Relaxed crystal structures

Mn2SiO3(OH)2·H2O (Pca21), relaxed in r2SCAN+U+rVV10:
{"group": "Pca2_1", "cell": {"a": 12.672, "b": 7.178, "c": 5.322}, "sites": [["Mn", "4a", 0.0409, 0.1696, 0], ["Mn", "4a", 0.1891, 0.183, 0.4797], ["H", "4a", -0.0006, 0.334, 0.5038], ["H", "4a", 0.0636, 0.4804, 0.6795], ["H", "4a", 0.1187, 0.889, 0.2335], ["H", "4a", 0.1818, 0.4601, 0.1288], ["Si", "4a", 0.1855, 0.7879, 0.7949], ["O", "4a", 0.0518, 0.3432, 0.6446], ["O", "4a", 0.0727, 0.6913, 0.7492], ["O", "4a", 0.0754, 0.9851, 0.3078], ["O", "4a", 0.1762, 0.3256, 0.1316], ["O", "4a", 0.1818, 0.0124, 0.8076], ["O", "4a", 0.2307, 0.7172, 0.0738]]}

Mn4SiO4(TeO3)Cl2 (P21/m), relaxed in r2SCAN+U+rVV10:
{"group": "P2_1/m", "cell": {"a": 5.489, "b": 6.384, "c": 12.568, "beta": 94.25}, "sites": [["Mn", "2e", 0.0122, 0.25, 0.3313], ["Mn", "2e", 0.1446, 0.25, 0.8321], ["Mn", "4f", 0.3627, 0.0066, 0.1426], ["Si", "2e", 0.8456, 0.25, 0.0614], ["O", "2e", 0.1277, 0.25, 0.1121], ["O", "2e", 0.4844, 0.25, 0.7526], ["O", "2e", 0.8364, 0.25, 0.9302], ["O", "4f", 0.1065, 0.5446, 0.2807], ["O", "4f", 0.2895, 0.5357, 0.9036], ["Te", "2e", 0.7036, 0.25, 0.6414], ["Cl", "2e", 0.1478, 0.25, 0.5175], ["Cl", "2e", 0.5711, 0.25, 0.3254]]}

Mn3(SeO3)4 (P21/c), relaxed in r2SCAN+U+rVV10:
{"group": "P2_1/c", "cell": {"a": 8.57, "b": 8.951, "c": 6.831, "beta": 105.44}, "sites": [["Mn", "2a", 0, 0, 0], ["Mn", "4e", 0.3669, 0.0013, 0.1264], ["Se", "4e", 0.2678, 0.156, 0.677], ["Se", "4e", 0.1939, 0.7883, 0.7617], ["O", "4e", 0.2116, 0.0924, 0.895], ["O", "4e", 0.196, 0.9039, 0.2579], ["O", "4e", 0.3582, 0.8207, 0.9755], ["O", "4e", 0.4279, 0.0442, 0.6901], ["O", "4e", 0.3544, 0.1804, 0.2774], ["O", "4e", 0.0294, 0.8086, 0.8531]]}
